Relaxed crystal structures

Mn2Sn3O8 (C2/m), relaxed in r2SCAN:
{"group": "C2/m", "cell": {"a": 10.283, "b": 6.206, "c": 5.386, "beta": 101.9}, "sites": [["Mn", "4i", 0.2958, 0, 0.9115], ["Sn", "2a", 0, 0, 0], ["Sn", "4h", 0, 0.2569, 0.5], ["O", "4i", 0.1019, 0, 0.3701], ["O", "4i", 0.3951, 0, 0.6191], ["O", "8j", 0.1194, 0.2257, 0.8666]]}

Mn2Sn3O8 (P63mc), relaxed in r2SCAN:
{"group": "P6_3mc", "cell": {"a": 6.308, "c": 9.602}, "sites": [["Mn", "2b", "1/3", "2/3", 0.935], ["Mn", "2b", "1/3", "2/3", 0.5661], ["Sn", "6c", 0.1641, 0.8359, 0.2743], ["O", "2a", 0, 0, 0.3854], ["O", "2b", "1/3", "2/3", 0.1586], ["O", "6c", 0.481, 0.519, 0.3954], ["O", "6c", 0.1651, 0.8349, 0.6728]]}

Mn2Sn3O8 (P63mc), relaxed in HSE06:
{"group": "P6_3mc", "cell": {"a": 6.292, "c": 9.676}, "sites": [["Mn", "2b", "1/3", "2/3", 0.935], ["Mn", "2b", "1/3", "2/3", 0.564], ["Sn", "6c", 0.1641, 0.8359, 0.2733], ["O", "2a", 0, 0, 0.3825], ["O", "2b", "1/3", "2/3", 0.1591], ["O", "6c", 0.4807, 0.5193, 0.393], ["O", "6c", 0.1644, 0.8356, 0.6732]]}

SnVO2 (R-3m), relaxed in r2SCAN:
{"group": "R-3m", "cell": {"a": 3.074, "c": 19.841}, "sites": [["Sn", "3a", 0, 0, 0], ["V", "3b", 0, 0, 0.5], ["O", "6c", 0, 0, 0.1157]]}

MnSnO3 (R-3), relaxed in r2SCAN:
{"group": "R-3", "cell": {"a": 5.361, "c": 14.484}, "sites": [["Mn", "6c", 0, 0, 0.1376], ["Sn", "6c", 0, 0, 0.3488], ["O", "18f", 0.0157, 0.3087, 0.2537]]}

MnSn2O6 (P42/mnm), relaxed in r2SCAN:
{"group": "P4_2/mnm", "cell": {"a": 4.64, "c": 9.291}, "sites": [["Mn", "2a", 0, 0, 0], ["Sn", "4e", 0, 0, 0.3339], ["O", "4f", 0.2923, 0.2923, 0], ["O", "8j", 0.3125, 0.3125, 0.343]]}

MnSnO3 (R3c), relaxed in r2SCAN:
{"group": "R3c", "cell": {"a": 5.375, "c": 14.068}, "sites": [["Mn", "6a", 0, 0, 0.2859], ["Sn", "6a", 0, 0, 0.0035], ["O", "18b", 0.0469, 0.3554, 0.0729]]}

SnVO2 (C2/m), relaxed in r2SCAN:
{"group": "C2/m", "cell": {"a": 15.965, "b": 3.025, "c": 5.427, "beta": 124.03}, "sites": [["V", "2a", 0, 0, 0], ["V", "2d", 0, 0.5, 0.5], ["Sn", "4i", 0.2469, 0, 0.7455], ["O", "4i", 0.0773, 0, 0.4653], ["O", "4i", 0.5739, 0, 0.9523]]}
